Relaxed structures from a DFT study of rock-salt MgO with 2 Be for Mg in 16 formula units; one quasi-random cell, (111) film at -2% biaxial strain

They can include metastable forms, forms that only their symmetry keeps from distorting, and reference structures, such as a clean host or a free molecule. Many lattices were held, and may come from another functional. Learned potentials proposed many of the starting structures, and made any amorphous part.

A crystal, started in the rock salt structure (2 Be, 14 Mg and 16 O atoms), loosely relaxed in PBEsol while clamped as a (111) film:
32
Lattice="4.1928 4.1579 4.2334 4.1361 4.1456 -4.0687 -4.1458 4.0971 -4.1739" pbc="T T T"
Mg -0.075 6.223 -6.224
O 2.078 8.241 -4.263
O -2.058 4.24 -4.185
O -0.163 6.151 -4.115
Mg 2.063 6.178 -4.097
Be -1.801 5.793 -3.774
O -2.035 6.166 -2.213
O -2.076 2.217 -2.099
O -0.134 4.106 -2.066
O 2.054 6.237 -2.063
Mg 4.185 6.171 -2.064
Mg 2.064 4.098 -2.016
O 4.095 4.144 -2.034
Mg 0.018 6.206 -2.04
Mg 2.102 8.318 -2.041
O 4.171 8.296 -2.016
Be -1.795 3.84 -1.814
Mg 0.019 0.044 -0.001
O -0.026 2.065 -0.026
Mg 0.088 4.095 0.015
Mg 4.104 4.157 -0.007
O 2.08 4.252 0.022
O 0.03 6.221 -0.013
O 4.168 6.232 0.025
Mg 6.239 6.227 0.015
Mg 2.101 6.279 0.037
Mg 4.182 8.248 0.056
O 6.218 8.313 0.06
Mg 2.105 4.162 2.04
O 6.238 6.231 2.036
O 4.173 4.168 2.095
Mg 4.246 6.199 2.162

A crystal, started in the rock salt structure (BeMg7O8), loosely relaxed in PBEsol while clamped as a (111) film:
{"group": "P-1", "cell": {"a": 7.135, "b": 7.151, "c": 7.155, "alpha": 109.14, "beta": 108.9, "gamma": 108.75}, "sites": [["Be", "2i", 0.4154, 0.296, 0.5467], ["Mg", "2i", 0.0108, 0.3792, 0.1312], ["Mg", "2i", 0.0127, 0.8815, 0.6291], ["Mg", "2i", 0.2461, 0.8606, 0.3652], ["Mg", "2i", 0.2516, 0.1305, 0.1216], ["Mg", "2i", 0.2568, 0.6175, 0.6241], ["Mg", "2i", 0.2596, 0.3861, 0.8848], ["Mg", "2i", 0.4925, 0.869, 0.1231], ["O", "2i", 0.0044, 0.1278, 0.8761], ["O", "2i", 0.0055, 0.6263, 0.3786], ["O", "2i", 0.245, 0.6267, 0.1197], ["O", "2i", 0.253, 0.8776, 0.8724], ["O", "2i", 0.2535, 0.3585, 0.3877], ["O", "2i", 0.26, 0.131, 0.6172], ["O", "2i", 0.4933, 0.1393, 0.3903], ["O", "2i", 0.4999, 0.3712, 0.121]]}

A crystal, started in the rock salt structure (2 Be, 14 Mg and 16 O atoms), relaxed in PBEsol while clamped as a (111) film:
32
Lattice="4.1991 4.1924 4.1975 4.1383 4.1571 -4.0807 -4.1479 4.0856 -4.162" pbc="T T T"
O 2.016 6.38 -6.134
O 0.128 8.255 -6.146
Be 1.781 8.003 -5.881
O 2.036 8.276 -4.252
Mg 0.01 4.116 -4.085
O 2.071 4.187 -4.137
O -2.056 4.256 -4.115
O -0.162 6.183 -4.081
Mg 2.083 6.216 -4.067
O 4.116 6.25 -4.066
Be -1.784 5.81 -3.719
Mg 0.043 2.136 -2.026
Mg 2.091 4.132 -1.986
O 0.06 4.165 -2.047
Mg 0.04 6.202 -2.008
O 2.102 6.286 -2.035
Mg 4.198 6.266 -2.044
O 4.179 8.341 -2.009
Mg 2.108 8.368 -2.019
Mg 4.11 10.373 -1.986
Mg 0.026 0.072 -0.002
Mg 0.08 4.129 -0.02
O 2.108 4.302 0.046
O 0.039 6.268 0.015
O 4.179 6.289 0.041
Mg 6.253 6.28 0.016
Mg 4.096 4.212 0.085
Mg 2.112 6.326 0.055
O 2.116 2.121 1.987
O 6.271 6.292 2.039
Mg 2.11 4.208 2.061
O 4.188 4.232 2.12

A crystal, started in the rock salt structure (2 Be, 14 Mg and 16 O atoms), relaxed in r2SCAN+rVV10 while clamped as a (111) film:
32
Lattice="4.1811 4.1696 4.1746 4.1198 4.1366 -4.0611 -4.1283 4.0656 -4.1411" pbc="T T T"
O 2.005 6.345 -6.103
O 0.124 8.214 -6.115
Be 1.755 7.945 -5.833
O 2.024 8.234 -4.228
Mg 0.015 4.094 -4.069
O -2.044 4.235 -4.104
O 2.063 4.165 -4.118
O -0.152 6.152 -4.06
Mg 2.073 6.181 -4.044
O 4.089 6.22 -4.049
Be -1.76 5.767 -3.687
Mg 0.044 2.128 -2.016
O 0.068 4.146 -2.04
Mg 2.083 4.112 -1.978
Mg 0.045 6.174 -1.997
Mg 4.18 6.237 -2.037
O 2.095 6.255 -2.026
Mg 2.099 8.326 -2.014
O 4.162 8.299 -2.003
Mg 4.089 10.318 -1.981
Mg 0.026 0.074 -0.005
Mg 0.082 4.109 -0.023
O 2.099 4.285 0.044
O 0.04 6.237 0.013
Mg 6.227 6.25 0.011
O 4.162 6.257 0.038
Mg 4.074 4.193 0.086
Mg 2.105 6.296 0.051
O 2.109 2.117 1.977
Mg 2.1 4.189 2.048
O 6.243 6.26 2.021
O 4.169 4.212 2.107

A crystal, started in the rock salt structure (2 Be, 14 Mg and 16 O atoms), relaxed in LDA while clamped as a (111) film:
32
Lattice="4.1462 4.1457 4.1503 4.0841 4.1071 -4.0309 -4.0943 4.0358 -4.112" pbc="T T T"
Mg -0.081 6.111 -6.106
O 1.996 6.299 -6.06
O 0.128 8.158 -6.072
Be 1.785 7.925 -5.825
O 2.017 8.18 -4.192
O 2.043 4.135 -4.082
O -2.032 4.202 -4.062
Mg 0.003 4.07 -4.037
O -0.155 6.113 -4.034
Mg 2.053 6.144 -4.019
O 4.074 6.174 -4.014
Be -1.783 5.761 -3.695
Mg 0.038 2.106 -2.002
O 0.044 4.114 -2.021
Mg 2.063 4.084 -1.962
Mg 0.034 6.129 -1.986
O 2.075 6.207 -2.008
Mg 4.143 6.19 -2.013
O 4.125 8.242 -1.978
Mg 2.081 8.266 -1.993
Mg 0.025 0.068 0.001
Mg 0.075 4.083 -0.014
O 2.081 4.242 0.047
O 0.039 6.192 0.02
O 4.126 6.214 0.046
Mg 6.173 6.208 0.022
Mg 4.05 4.16 0.082
Mg 2.086 6.249 0.057
O 2.087 2.093 1.967
Mg 2.083 4.161 2.042
O 6.19 6.22 2.028
O 4.133 4.181 2.098
